Relaxed structures from a DFT study of an adlayer of SiH3 on Si-terminated C49-TiSi2(021) (axes a < c < b)

They can include metastable forms and reference structures, such as a clean host or a free molecule. Learned potentials proposed many of the starting structures, and made any amorphous part.

A slab (H33Si71Ti30), relaxed in rev-vdW-DF2 with the first 50 atoms held:
134
Lattice="11.7086 0 0 -1.6479 11.592 0 0 0 25" pbc="T T F"
Si 1.822 2.099 6
Si 10.859 4.418 6
Si 8.188 6.736 6
Si 5.517 9.055 6
Si 2.845 11.373 6
Si 8.806 2.053 6.371
Si 6.135 4.371 6.371
Si 3.464 6.689 6.371
Si 0.793 9.008 6.371
Si 9.83 11.326 6.371
Ti 7.108 0.096 7.026
Ti 4.437 2.414 7.026
Ti 1.766 4.732 7.026
Ti -0.906 7.051 7.026
Ti 8.132 9.369 7.026
Ti 11.299 2.226 7.299
Ti 8.627 4.544 7.299
Ti 5.956 6.863 7.299
Ti 3.285 9.181 7.299
Ti 0.614 11.499 7.299
Si 9.6 0.269 7.954
Si 6.929 2.587 7.954
Si 4.258 4.906 7.954
Si 1.586 7.224 7.954
Si -1.085 9.543 7.954
Si 4.876 0.222 8.325
Si 2.205 2.541 8.325
Si -0.466 4.859 8.325
Si 8.571 7.177 8.325
Si 5.9 9.496 8.325
Si 0.732 0.844 9.162
Si 9.77 3.162 9.162
Si 7.098 5.481 9.162
Si 4.427 7.799 9.162
Si 1.756 10.117 9.162
Si 7.717 0.797 9.533
Si 5.045 3.115 9.533
Si 2.374 5.434 9.533
Si -0.297 7.752 9.533
Si 8.74 10.07 9.533
Ti 3.347 1.158 10.188
Ti 0.676 3.477 10.188
Ti 9.713 5.795 10.188
Ti 7.042 8.114 10.188
Ti 4.371 10.432 10.188
Ti 10.209 0.97 10.46
Ti 7.538 3.289 10.46
Ti 4.866 5.607 10.46
Ti 2.195 7.926 10.46
Ti -0.476 10.244 10.46
Si 5.839 1.35 11.13
Si 9.55 8.296 11.139
Si 6.874 10.62 11.13
Si 3.157 3.677 11.152
Si 0.528 5.959 11.167
Si 4.82 8.237 11.448
Si 2.112 10.533 11.436
Si 1.082 1.27 11.466
Si 10.127 3.585 11.472
Si 7.481 5.894 11.453
Si 8.648 1.906 12.34
Si 5.994 4.217 12.328
Si 3.371 6.57 12.321
Si 0.659 8.818 12.329
Si 9.685 11.169 12.328
Si 3.907 1.853 12.835
Si 7.661 8.816 12.842
Si 4.959 11.14 12.819
Si 1.254 4.107 12.931
Si 10.328 6.467 12.876
Ti 8.554 4.471 13.246
Ti 5.952 6.803 13.205
Ti 3.229 9.138 13.178
Ti 0.537 11.386 13.19
Ti 11.2 2.161 13.254
Ti 6.444 2.075 13.612
Ti 3.807 4.468 13.621
Ti 1.24 6.684 13.643
Ti 10.201 9.073 13.618
Ti 7.516 11.389 13.606
Si 2.919 11.505 14.124
Si 8.347 6.896 14.228
Si 5.665 9.257 14.173
Si 1.938 2.114 14.272
Si 10.972 4.59 14.32
Si 11.67 0.004 14.735
Si 6.262 4.566 14.709
Si 0.997 9.172 14.702
Si 8.922 2.267 14.765
Si 3.906 7.195 14.772
H 3.584 4.3 15.433
H 1.059 6.345 15.462
H 7.581 11.37 15.51
H 6.299 1.995 15.563
Si 2.45 5.496 15.601
H 10.05 9.078 15.551
Si 5.372 0.832 16.029
Si 9.603 7.646 16.005
Si 6.818 10.084 15.993
H -0.809 6.935 16.13
H 1.367 4.098 16.201
H 7.89 9.16 16.408
Si 2.108 2.769 16.498
Si 10.825 4.694 16.688
H 4.515 11.445 16.803
H 4.404 1.489 16.944
Si 4.515 7.867 17.017
Si 6.171 4.737 17.058
H 9.472 5.202 17.073
H 2.627 5.697 17.062
H 6.014 7.782 17.093
Si 1.248 9.011 17.055
H 4.151 9.312 17.113
Si -1.368 11.394 17.093
Si 8.683 2.099 17.157
H 3.34 3.221 17.197
H 10.938 3.281 17.172
H 6.188 10.61 17.228
H 2.012 7.754 17.299
H 0.112 11.259 17.253
H 4.864 5.372 17.387
H 9.035 7.828 17.37
H 7.406 1.403 17.471
H 1.249 2.111 17.512
H 0.133 5.484 17.454
H 9.669 10.147 17.567
H 9.745 1.231 17.721
H 6.117 3.384 17.686
H 7.263 5.54 17.687
H 1.984 10.132 17.716
H -0.059 8.808 17.75
H 8.627 3.367 17.931
H 11.572 0.861 18.045
H 3.972 7.184 18.227

A slab (H33Si71Ti30), relaxed in rev-vdW-DF2 with the first 50 atoms held:
134
Lattice="11.7086 0 0 -1.6479 11.592 0 0 0 25" pbc="T T F"
Si 1.822 2.099 6
Si 10.859 4.418 6
Si 8.188 6.736 6
Si 5.517 9.055 6
Si 2.845 11.373 6
Si 8.806 2.053 6.371
Si 6.135 4.371 6.371
Si 3.464 6.689 6.371
Si 0.793 9.008 6.371
Si 9.83 11.326 6.371
Ti 7.108 0.096 7.026
Ti 4.437 2.414 7.026
Ti 1.766 4.732 7.026
Ti -0.906 7.051 7.026
Ti 8.132 9.369 7.026
Ti 11.299 2.226 7.299
Ti 8.627 4.544 7.299
Ti 5.956 6.863 7.299
Ti 3.285 9.181 7.299
Ti 0.614 11.499 7.299
Si 9.6 0.269 7.954
Si 6.929 2.587 7.954
Si 4.258 4.906 7.954
Si 1.586 7.224 7.954
Si -1.085 9.543 7.954
Si 4.876 0.222 8.325
Si 2.205 2.541 8.325
Si -0.466 4.859 8.325
Si 8.571 7.177 8.325
Si 5.9 9.496 8.325
Si 0.732 0.844 9.162
Si 9.77 3.162 9.162
Si 7.098 5.481 9.162
Si 4.427 7.799 9.162
Si 1.756 10.117 9.162
Si 7.717 0.797 9.533
Si 5.045 3.115 9.533
Si 2.374 5.434 9.533
Si -0.297 7.752 9.533
Si 8.74 10.07 9.533
Ti 3.347 1.158 10.188
Ti 0.676 3.477 10.188
Ti 9.713 5.795 10.188
Ti 7.042 8.114 10.188
Ti 4.371 10.432 10.188
Ti 10.209 0.97 10.46
Ti 7.538 3.289 10.46
Ti 4.866 5.607 10.46
Ti 2.195 7.926 10.46
Ti -0.476 10.244 10.46
Si 5.842 1.352 11.122
Si 3.167 3.672 11.119
Si 0.52 5.965 11.128
Si 9.552 8.3 11.13
Si 6.871 10.619 11.135
Si 1.095 1.278 11.468
Si 10.133 3.595 11.478
Si 7.482 5.911 11.466
Si 4.805 8.217 11.465
Si 2.135 10.54 11.456
Si 8.658 1.914 12.332
Si 6.018 4.248 12.33
Si 0.679 8.86 12.312
Si 9.694 11.176 12.316
Si 3.41 6.612 12.489
Si 3.91 1.842 12.802
Si 10.308 6.482 12.827
Si 7.675 8.812 12.835
Si 4.946 11.155 12.822
Si 1.264 4.133 12.869
Ti 0.546 11.408 13.207
Ti 11.217 2.16 13.257
Ti 8.559 4.487 13.273
Ti 5.963 6.826 13.275
Ti 3.262 9.143 13.261
Ti 3.809 4.343 13.538
Ti 1.105 6.717 13.535
Ti 6.452 2.098 13.591
Ti 10.218 9.068 13.603
Ti 7.533 11.403 13.595
Si 5.724 9.319 14.187
Si 2.919 11.551 14.181
Si 1.98 2.229 14.262
Si -0.657 4.634 14.255
Si 8.4 6.925 14.263
Si 8.918 2.259 14.748
Si 6.181 4.562 14.719
Si 1.003 9.125 14.698
Si 10.016 11.545 14.699
H 3.072 4.487 15.249
Si 4.387 7.58 15.284
H 1.285 6.239 15.35
H 6.365 2.073 15.522
H 7.588 11.415 15.496
H 10.161 9.098 15.563
Si 2.795 5.965 15.659
Si 5.691 0.743 15.996
Si 9.719 7.66 16.026
Si 6.953 10.067 15.992
H -0.696 6.941 16.163
H 8.05 9.11 16.221
H 5.069 11.308 16.245
Si 2.679 2.474 16.512
H 4.046 3.057 16.628
Si 11.012 4.609 16.616
H 11.106 3.174 17.024
H 9.679 5.124 17.048
Si 1.313 9.028 17.045
Si -1.402 11.534 17.046
Si 8.78 2.087 17.147
Si 6.271 4.789 17.061
H 2.594 5.618 17.099
H 2.713 1.151 17.196
H 1.746 3.379 17.239
H 2.209 7.846 17.24
H 5.048 1.108 17.281
H 6.498 10.519 17.33
H -0.084 10.893 17.276
H 0.357 5.363 17.357
H 9.148 7.853 17.39
H 7.505 1.391 17.5
H 5.001 5.449 17.482
H 7.421 5.624 17.527
Si 4.84 8.174 17.569
H 2.016 10.209 17.633
H 9.851 1.192 17.653
H 0.293 1.268 17.722
H 9.272 10.674 17.702
H 6.301 3.471 17.761
H 0.089 8.707 17.845
H 6.297 8.042 17.905
H 4.418 9.567 17.916
H 8.778 3.335 17.954
H 4.097 7.252 18.48

A slab (H33Si71Ti30), relaxed in rev-vdW-DF2 with the first 50 atoms held:
134
Lattice="11.7086 0 0 -1.6479 11.592 0 0 0 25" pbc="T T F"
Si 1.822 2.099 6
Si 10.859 4.418 6
Si 8.188 6.736 6
Si 5.517 9.055 6
Si 2.845 11.373 6
Si 8.806 2.053 6.371
Si 6.135 4.371 6.371
Si 3.464 6.689 6.371
Si 0.793 9.008 6.371
Si 9.83 11.326 6.371
Ti 7.108 0.096 7.026
Ti 4.437 2.414 7.026
Ti 1.766 4.732 7.026
Ti -0.906 7.051 7.026
Ti 8.132 9.369 7.026
Ti 11.299 2.226 7.299
Ti 8.627 4.544 7.299
Ti 5.956 6.863 7.299
Ti 3.285 9.181 7.299
Ti 0.614 11.499 7.299
Si 9.6 0.269 7.954
Si 6.929 2.587 7.954
Si 4.258 4.906 7.954
Si 1.586 7.224 7.954
Si -1.085 9.543 7.954
Si 4.876 0.222 8.325
Si 2.205 2.541 8.325
Si -0.466 4.859 8.325
Si 8.571 7.177 8.325
Si 5.9 9.496 8.325
Si 0.732 0.844 9.162
Si 9.77 3.162 9.162
Si 7.098 5.481 9.162
Si 4.427 7.799 9.162
Si 1.756 10.117 9.162
Si 7.717 0.797 9.533
Si 5.045 3.115 9.533
Si 2.374 5.434 9.533
Si -0.297 7.752 9.533
Si 8.74 10.07 9.533
Ti 3.347 1.158 10.188
Ti 0.676 3.477 10.188
Ti 9.713 5.795 10.188
Ti 7.042 8.114 10.188
Ti 4.371 10.432 10.188
Ti 10.209 0.97 10.46
Ti 7.538 3.289 10.46
Ti 4.866 5.607 10.46
Ti 2.195 7.926 10.46
Ti -0.476 10.244 10.46
Si 5.839 1.35 11.13
Si 9.551 8.296 11.139
Si 6.875 10.62 11.13
Si 3.157 3.677 11.152
Si 0.528 5.959 11.167
Si 4.821 8.237 11.448
Si 2.112 10.533 11.436
Si 1.082 1.27 11.466
Si 10.127 3.586 11.472
Si 7.481 5.894 11.453
Si 8.648 1.906 12.34
Si 5.994 4.217 12.329
Si 3.372 6.57 12.322
Si 0.659 8.818 12.329
Si 9.685 11.169 12.327
Si 3.907 1.852 12.834
Si 7.662 8.816 12.842
Si 4.959 11.14 12.819
Si 1.254 4.108 12.93
Si 10.328 6.467 12.876
Ti 8.553 4.471 13.246
Ti 5.953 6.803 13.205
Ti 3.23 9.138 13.178
Ti 0.537 11.387 13.189
Ti 11.2 2.161 13.254
Ti 6.445 2.076 13.612
Ti 3.807 4.467 13.621
Ti 1.24 6.684 13.644
Ti 10.201 9.073 13.617
Ti 7.517 11.389 13.605
Si 2.919 11.505 14.124
Si 8.348 6.897 14.229
Si 5.666 9.258 14.173
Si 1.938 2.115 14.271
Si 10.972 4.591 14.321
Si 11.67 0.003 14.735
Si 6.263 4.566 14.709
Si 0.997 9.171 14.702
Si 8.923 2.268 14.764
Si 3.909 7.196 14.773
H 3.583 4.299 15.433
H 1.061 6.35 15.463
H 10.051 9.079 15.55
H 7.583 11.374 15.509
H 6.298 1.995 15.563
Si 2.452 5.499 15.601
Si 5.372 0.832 16.03
Si 9.604 7.648 16.006
Si 6.82 10.087 15.992
H -0.808 6.937 16.132
H 1.367 4.097 16.2
H 7.893 9.165 16.409
Si 2.105 2.768 16.497
Si 10.822 4.696 16.689
H 4.514 11.445 16.803
H 4.405 1.491 16.946
Si 4.524 7.866 17.018
Si 6.171 4.733 17.059
H 9.47 5.204 17.073
H 2.626 5.695 17.063
H 6.023 7.774 17.089
Si 1.256 9.016 17.054
H 4.167 9.312 17.117
Si -1.363 11.394 17.093
Si 8.685 2.097 17.156
H 3.336 3.22 17.197
H 10.935 3.282 17.173
H 6.189 10.614 17.226
H 2.021 7.759 17.298
H 0.117 11.265 17.251
H 4.862 5.365 17.39
H 9.037 7.832 17.37
H 7.406 1.402 17.47
H 1.243 2.115 17.512
H 0.13 5.486 17.456
H 9.68 10.144 17.567
H 9.745 1.227 17.718
H 6.118 3.378 17.683
H 7.261 5.534 17.693
H 1.996 10.14 17.707
H -0.047 8.814 17.756
H 8.631 3.363 17.933
H 11.572 0.86 18.043
H 3.981 7.184 18.228

A slab (H33Si71Ti30), relaxed in rev-vdW-DF2 with the first 50 atoms held:
134
Lattice="11.7086 0 0 -1.6479 11.592 0 0 0 25" pbc="T T F"
Si 1.822 2.099 6
Si 10.859 4.418 6
Si 8.188 6.736 6
Si 5.517 9.055 6
Si 2.845 11.373 6
Si 8.806 2.053 6.371
Si 6.135 4.371 6.371
Si 3.464 6.689 6.371
Si 0.793 9.008 6.371
Si 9.83 11.326 6.371
Ti 7.108 0.096 7.026
Ti 4.437 2.414 7.026
Ti 1.766 4.732 7.026
Ti -0.906 7.051 7.026
Ti 8.132 9.369 7.026
Ti 11.299 2.226 7.299
Ti 8.627 4.544 7.299
Ti 5.956 6.863 7.299
Ti 3.285 9.181 7.299
Ti 0.614 11.499 7.299
Si 9.6 0.269 7.954
Si 6.929 2.587 7.954
Si 4.258 4.906 7.954
Si 1.586 7.224 7.954
Si -1.085 9.543 7.954
Si 4.876 0.222 8.325
Si 2.205 2.541 8.325
Si -0.466 4.859 8.325
Si 8.571 7.177 8.325
Si 5.9 9.496 8.325
Si 0.732 0.844 9.162
Si 9.77 3.162 9.162
Si 7.098 5.481 9.162
Si 4.427 7.799 9.162
Si 1.756 10.117 9.162
Si 7.717 0.797 9.533
Si 5.045 3.115 9.533
Si 2.374 5.434 9.533
Si -0.297 7.752 9.533
Si 8.74 10.07 9.533
Ti 3.347 1.158 10.188
Ti 0.676 3.477 10.188
Ti 9.713 5.795 10.188
Ti 7.042 8.114 10.188
Ti 4.371 10.432 10.188
Ti 10.209 0.97 10.46
Ti 7.538 3.289 10.46
Ti 4.866 5.607 10.46
Ti 2.195 7.926 10.46
Ti -0.476 10.244 10.46
Si 5.833 1.35 11.137
Si 3.162 3.672 11.137
Si 9.551 8.296 11.14
Si 6.87 10.621 11.137
Si 0.526 5.96 11.15
Si 2.113 10.54 11.446
Si 1.087 1.27 11.468
Si 10.129 3.585 11.472
Si 7.485 5.893 11.456
Si 4.821 8.242 11.453
Si 8.653 1.9 12.333
Si 5.999 4.215 12.322
Si 3.377 6.58 12.322
Si 0.658 8.83 12.33
Si 9.681 11.168 12.325
Si 7.656 8.816 12.844
Si 4.946 11.142 12.833
Si 3.888 1.858 12.865
Si 1.26 4.11 12.893
Si 10.329 6.473 12.868
Ti 11.215 2.163 13.248
Ti 5.953 6.799 13.207
Ti 3.228 9.137 13.195
Ti 0.533 11.398 13.205
Ti 8.564 4.471 13.258
Ti 6.456 2.087 13.602
Ti 3.801 4.465 13.594
Ti 1.233 6.687 13.614
Ti 10.2 9.07 13.619
Ti 7.511 11.381 13.607
Si 8.361 6.906 14.232
Si 5.657 9.241 14.182
Si 2.901 11.515 14.17
Si 1.927 2.178 14.335
Si 11.02 4.6 14.291
Si 6.239 4.573 14.702
Si 1 9.166 14.707
Si 10.018 11.59 14.72
Si 8.938 2.252 14.752
Si 3.915 7.184 14.813
H 3.613 4.299 15.38
H 1.076 6.407 15.411
H 6.322 2.045 15.534
Si 2.446 5.473 15.503
H 7.507 11.331 15.531
H 10.123 9.057 15.577
Si 5.683 0.69 15.982
Si 9.634 7.63 16.017
Si 6.857 9.979 16.003
H -0.803 6.867 16.105
H 7.971 9.028 16.18
H 5.089 11.275 16.195
Si 2.556 2.254 16.622
Si 10.909 4.6 16.653
H 3.9 2.867 16.811
H 9.548 5.076 17.04
H 2.357 5.3 16.974
Si 8.759 2.042 17.146
H 11.037 3.17 17.074
Si 6.202 4.695 17.056
H 6.02 7.713 17.128
Si 4.52 7.825 17.059
Si 1.232 8.907 17.058
Si -1.512 11.422 17.08
H 2.63 0.868 17.164
H 2.118 7.714 17.209
H 4.174 9.274 17.201
H 5.055 1.004 17.288
H -0.259 10.663 17.317
H 1.597 3.043 17.447
H 4.89 5.284 17.448
H 0.201 5.382 17.439
H 9.099 7.807 17.398
H 6.403 10.347 17.371
H 7.506 1.291 17.468
H 7.306 5.515 17.644
H 9.079 10.594 17.633
H 9.848 1.188 17.677
H 6.227 3.33 17.657
H -0.029 8.506 17.752
H 1.872 10.047 17.786
H 0.241 1.086 17.871
H 8.688 3.278 17.968
H 3.97 7.1 18.24

A slab (H36Si72Ti30), relaxed in rev-vdW-DF2 with the first 50 atoms held:
138
Lattice="11.7086 0 0 -1.6479 11.592 0 0 0 25" pbc="T T F"
Si 1.822 2.099 6
Si 10.859 4.418 6
Si 8.188 6.736 6
Si 5.517 9.055 6
Si 2.845 11.373 6
Si 8.806 2.053 6.371
Si 6.135 4.371 6.371
Si 3.464 6.689 6.371
Si 0.793 9.008 6.371
Si 9.83 11.326 6.371
Ti 7.108 0.096 7.026
Ti 4.437 2.414 7.026
Ti 1.766 4.732 7.026
Ti -0.906 7.051 7.026
Ti 8.132 9.369 7.026
Ti 11.299 2.226 7.299
Ti 8.627 4.544 7.299
Ti 5.956 6.863 7.299
Ti 3.285 9.181 7.299
Ti 0.614 11.499 7.299
Si 9.6 0.269 7.954
Si 6.929 2.587 7.954
Si 4.258 4.906 7.954
Si 1.586 7.224 7.954
Si -1.085 9.543 7.954
Si 4.876 0.222 8.325
Si 2.205 2.541 8.325
Si -0.466 4.859 8.325
Si 8.571 7.177 8.325
Si 5.9 9.496 8.325
Si 0.732 0.844 9.162
Si 9.77 3.162 9.162
Si 7.098 5.481 9.162
Si 4.427 7.799 9.162
Si 1.756 10.117 9.162
Si 7.717 0.797 9.533
Si 5.045 3.115 9.533
Si 2.374 5.434 9.533
Si -0.297 7.752 9.533
Si 8.74 10.07 9.533
Ti 3.347 1.158 10.188
Ti 0.676 3.477 10.188
Ti 9.713 5.795 10.188
Ti 7.042 8.114 10.188
Ti 4.371 10.432 10.188
Ti 10.209 0.97 10.46
Ti 7.538 3.289 10.46
Ti 4.866 5.607 10.46
Ti 2.195 7.926 10.46
Ti -0.476 10.244 10.46
Si 0.529 5.957 11.147
Si 9.545 8.307 11.113
Si 6.869 10.627 11.129
Si 5.824 1.353 11.155
Si 3.186 3.667 11.179
Si 10.138 3.582 11.449
Si 7.497 5.905 11.439
Si 4.789 8.254 11.44
Si 1.094 1.26 11.488
Si 2.121 10.541 11.453
Si 8.659 1.898 12.331
Si 6.018 4.26 12.325
Si 3.367 6.563 12.333
Si 9.693 11.178 12.334
Si 0.663 8.839 12.351
Si 10.306 6.514 12.811
Si 7.651 8.82 12.794
Si 3.901 1.829 12.926
Si 1.3 4.065 12.908
Si 4.961 11.129 12.854
Ti 5.92 6.825 13.14
Ti 8.604 4.458 13.219
Ti 3.195 9.14 13.217
Ti 11.175 2.179 13.254
Ti 0.585 11.366 13.254
Ti 6.491 2.139 13.596
Ti 1.215 6.696 13.621
Ti 10.174 9.061 13.582
Ti 7.526 11.364 13.604
Ti 3.859 4.476 13.711
Si 8.296 6.883 14.145
Si 5.665 9.188 14.148
Si -0.652 4.703 14.161
Si 3.041 11.531 14.296
Si 1.803 2.034 14.38
Si 6.476 4.804 14.739
Si 8.906 2.213 14.766
Si 3.913 7.142 14.757
Si 0.969 9.115 14.788
Si -1.617 11.571 14.757
H 6.278 1.882 15.414
H 9.921 9.144 15.447
H 3.549 4.161 15.479
H 1.023 6.46 15.453
H 7.424 11.369 15.526
Si 5.019 2.922 15.582
Si 2.333 5.484 15.576
H 3.938 1.878 15.73
Si 9.335 7.787 15.96
Si 6.345 10.33 15.999
H 1.304 4.14 16.226
H 10.453 6.927 16.418
Si 10.751 4.513 16.45
H 5.245 11.187 16.487
Si 1.873 2.73 16.618
Si 4.513 -0.001 16.654
H 11.02 3.068 16.66
H 9.298 4.715 16.656
H 6.307 7.091 16.804
H 3.07 0.272 16.988
H 5.208 3.318 17.001
H 2.549 5.694 17.036
Si 6.681 5.65 16.983
Si 4.002 7.685 17.098
H 8.533 8.253 17.116
H 7.033 9.651 17.121
Si 9.807 11.566 17.125
Si 8.44 2.316 17.159
Si 0.547 8.868 17.186
H 3.196 10.255 17.208
H 7.286 3.262 17.256
H 5.356 0.982 17.406
H 3.091 3.158 17.368
H 2.652 8.219 17.401
H 4.96 8.802 17.354
H -0.899 9.208 17.37
H 10.656 1.185 17.464
H -0.182 5.307 17.46
H 8.057 5.712 17.549
H 8.977 10.402 17.534
H 7.937 0.989 17.629
H 0.943 2.195 17.643
H 0.631 7.43 17.582
H 5.796 5.046 18.017
H -0.663 11.564 17.953
H 4.241 6.616 18.105
H 9.397 2.773 18.209
H 1.243 9.702 18.207

A slab (H36Si72Ti30), relaxed in rev-vdW-DF2 with the first 50 atoms held:
138
Lattice="11.7086 0 0 -1.6479 11.592 0 0 0 25" pbc="T T F"
Si 1.822 2.099 6
Si 10.859 4.418 6
Si 8.188 6.736 6
Si 5.517 9.055 6
Si 2.845 11.373 6
Si 8.806 2.053 6.371
Si 6.135 4.371 6.371
Si 3.464 6.689 6.371
Si 0.793 9.008 6.371
Si 9.83 11.326 6.371
Ti 7.108 0.096 7.026
Ti 4.437 2.414 7.026
Ti 1.766 4.732 7.026
Ti -0.906 7.051 7.026
Ti 8.132 9.369 7.026
Ti 11.299 2.226 7.299
Ti 8.627 4.544 7.299
Ti 5.956 6.863 7.299
Ti 3.285 9.181 7.299
Ti 0.614 11.499 7.299
Si 9.6 0.269 7.954
Si 6.929 2.587 7.954
Si 4.258 4.906 7.954
Si 1.586 7.224 7.954
Si -1.085 9.543 7.954
Si 4.876 0.222 8.325
Si 2.205 2.541 8.325
Si -0.466 4.859 8.325
Si 8.571 7.177 8.325
Si 5.9 9.496 8.325
Si 0.732 0.844 9.162
Si 9.77 3.162 9.162
Si 7.098 5.481 9.162
Si 4.427 7.799 9.162
Si 1.756 10.117 9.162
Si 7.717 0.797 9.533
Si 5.045 3.115 9.533
Si 2.374 5.434 9.533
Si -0.297 7.752 9.533
Si 8.74 10.07 9.533
Ti 3.347 1.158 10.188
Ti 0.676 3.477 10.188
Ti 9.713 5.795 10.188
Ti 7.042 8.114 10.188
Ti 4.371 10.432 10.188
Ti 10.209 0.97 10.46
Ti 7.538 3.289 10.46
Ti 4.866 5.607 10.46
Ti 2.195 7.926 10.46
Ti -0.476 10.244 10.46
Si 5.821 1.353 11.145
Si 9.55 8.306 11.121
Si 6.872 10.622 11.123
Si 3.181 3.67 11.182
Si 0.532 5.957 11.156
Si 7.496 5.905 11.444
Si 4.797 8.251 11.438
Si 1.088 1.264 11.485
Si 10.137 3.58 11.451
Si 2.116 10.544 11.451
Si 8.663 1.894 12.333
Si 6.019 4.261 12.326
Si 3.368 6.561 12.334
Si 0.659 8.826 12.339
Si 9.701 11.171 12.337
Si 10.317 6.499 12.823
Si 7.662 8.814 12.802
Si 4.965 11.137 12.835
Si 3.893 1.834 12.915
Si 1.288 4.078 12.926
Ti 8.603 4.445 13.221
Ti 5.924 6.827 13.152
Ti 3.212 9.147 13.196
Ti 0.571 11.379 13.247
Ti 11.166 2.177 13.255
Ti 6.481 2.132 13.567
Ti 1.217 6.693 13.644
Ti 10.188 9.055 13.605
Ti 7.534 11.353 13.593
Ti 3.863 4.481 13.717
Si 8.312 6.878 14.141
Si 5.675 9.217 14.142
Si 11.029 4.693 14.208
Si 3.026 11.534 14.276
Si 1.8 2.06 14.371
Si 3.871 7.147 14.743
Si 0.968 9.16 14.737
Si 11.689 0.013 14.764
Si 8.875 2.21 14.779
Si 6.495 4.824 14.751
H 6.245 1.878 15.372
H 3.538 4.192 15.49
H 1.003 6.409 15.482
H 10.164 8.973 15.539
H 7.569 11.216 15.484
Si 5.025 2.931 15.553
Si 2.36 5.508 15.629
H 3.926 1.916 15.719
Si 9.127 7.896 16.007
Si 6.272 10.468 15.967
H 1.278 4.176 16.249
H 5.204 11.459 16.245
Si 10.643 4.586 16.507
Si 4.36 0.061 16.618
Si 1.861 2.763 16.606
H 9.187 4.808 16.718
H 10.904 3.16 16.823
H 8.129 8.647 16.794
H 2.93 0.425 16.898
H 9.939 7.052 16.909
H 6.064 7.62 16.867
H 5.255 3.289 16.986
Si 4.586 7.773 16.95
Si 6.726 5.153 17.133
H 2.614 5.719 17.079
Si 1.006 8.695 17.079
H 4.364 9.238 17.106
Si 8.478 1.877 17.183
H 6.766 9.881 17.233
H 2.888 10.292 17.194
Si 9.963 11.525 17.153
H 0.041 7.593 17.34
H 5.233 0.95 17.442
H 7.014 1.943 17.433
H 3.085 3.167 17.36
H 7.615 6.327 17.405
H 2.332 8.106 17.406
H -0.27 5.434 17.454
H 8.837 0.475 17.55
H 0.918 2.233 17.619
H 9.199 10.314 17.578
H 10.932 1.118 17.734
H 5.381 5.41 17.721
H -0.408 11.442 17.789
H 7.306 4.022 17.896
H 0.712 9.765 18.071
H 9.157 2.731 18.201
H 4.088 7.085 18.176

A slab (H36Si72Ti30), relaxed in rev-vdW-DF2 with the first 50 atoms held:
138
Lattice="11.7086 0 0 -1.6479 11.592 0 0 0 25" pbc="T T F"
Si 1.822 2.099 6
Si 10.859 4.418 6
Si 8.188 6.736 6
Si 5.517 9.055 6
Si 2.845 11.373 6
Si 8.806 2.053 6.371
Si 6.135 4.371 6.371
Si 3.464 6.689 6.371
Si 0.793 9.008 6.371
Si 9.83 11.326 6.371
Ti 7.108 0.096 7.026
Ti 4.437 2.414 7.026
Ti 1.766 4.732 7.026
Ti -0.906 7.051 7.026
Ti 8.132 9.369 7.026
Ti 11.299 2.226 7.299
Ti 8.627 4.544 7.299
Ti 5.956 6.863 7.299
Ti 3.285 9.181 7.299
Ti 0.614 11.499 7.299
Si 9.6 0.269 7.954
Si 6.929 2.587 7.954
Si 4.258 4.906 7.954
Si 1.586 7.224 7.954
Si -1.085 9.543 7.954
Si 4.876 0.222 8.325
Si 2.205 2.541 8.325
Si -0.466 4.859 8.325
Si 8.571 7.177 8.325
Si 5.9 9.496 8.325
Si 0.732 0.844 9.162
Si 9.77 3.162 9.162
Si 7.098 5.481 9.162
Si 4.427 7.799 9.162
Si 1.756 10.117 9.162
Si 7.717 0.797 9.533
Si 5.045 3.115 9.533
Si 2.374 5.434 9.533
Si -0.297 7.752 9.533
Si 8.74 10.07 9.533
Ti 3.347 1.158 10.188
Ti 0.676 3.477 10.188
Ti 9.713 5.795 10.188
Ti 7.042 8.114 10.188
Ti 4.371 10.432 10.188
Ti 10.209 0.97 10.46
Ti 7.538 3.289 10.46
Ti 4.866 5.607 10.46
Ti 2.195 7.926 10.46
Ti -0.476 10.244 10.46
Si 5.823 1.355 11.147
Si 9.562 8.299 11.104
Si 6.874 10.627 11.114
Si 3.168 3.668 11.172
Si 0.52 5.956 11.157
Si 7.51 5.897 11.43
Si 4.759 8.262 11.443
Si 1.097 1.268 11.491
Si 10.127 3.582 11.458
Si 2.133 10.517 11.474
Si 6.016 4.268 12.333
Si 3.338 6.536 12.292
Si 9.699 11.186 12.327
Si 8.656 1.905 12.352
Si 0.686 8.836 12.371
Si 10.311 6.496 12.823
Si 7.692 8.827 12.751
Si 5.001 11.124 12.816
Si 3.88 1.841 12.891
Si 1.252 4.08 12.927
Ti 5.957 6.844 13.087
Ti 8.583 4.459 13.239
Ti 11.156 2.176 13.261
Ti 0.575 11.383 13.268
Ti 3.22 9.129 13.409
Ti 6.465 2.136 13.593
Ti 1.203 6.678 13.623
Ti 10.18 9.075 13.571
Ti 7.549 11.36 13.603
Ti 3.826 4.425 13.698
Si 5.765 9.204 14.114
Si 10.996 4.694 14.25
Si 8.303 6.903 14.153
Si 3.067 11.576 14.211
Si 1.807 2.087 14.368
Si 3.984 6.958 14.63
Si 8.868 2.221 14.804
Si 6.46 4.897 14.758
Si 0.861 9.09 14.826
Si -1.636 11.587 14.755
H 6.222 1.913 15.406
H 9.866 9.243 15.423
H 3.517 4.112 15.466
H 1.072 6.514 15.472
H 7.552 11.264 15.525
Si 5.027 3.014 15.559
Si 2.342 5.496 15.599
H 3.959 1.893 15.877
Si 9.341 7.86 15.943
Si 3.409 9.016 16.026
Si 6.348 10.366 15.992
H 4.465 7.11 16.075
H 1.246 4.224 16.233
H 5.261 11.323 16.311
H 10.507 7.066 16.396
Si 4.311 0.31 16.474
Si 1.806 2.803 16.607
Si 10.616 4.707 16.567
H 4.705 9.067 16.825
H 10.824 3.279 16.906
H 9.187 5.043 16.854
H 2.91 10.341 16.876
H 2.913 0.321 17.013
H 5.216 3.367 16.997
H 2.676 5.767 17.026
H 2.63 8.136 16.968
Si 11.483 0.05 17.131
Si 6.336 5.569 17.081
H 8.541 8.317 17.105
Si 8.406 2.049 17.222
H 6.854 6.965 17.194
Si 0.511 8.895 17.249
H 6.908 9.709 17.197
H 6.96 2.345 17.405
H 3.031 3.196 17.367
H 5.276 0.837 17.487
H 10.782 1.318 17.469
H -0.196 5.502 17.467
H -0.927 9.228 17.509
H 0.853 2.303 17.624
H 4.933 5.574 17.594
H 8.955 10.528 17.581
H 8.568 0.639 17.693
H 0.665 7.477 17.691
H 1.033 0.005 17.929
H 7.15 4.699 17.979
H 9.116 2.892 18.227
H 1.27 9.763 18.198
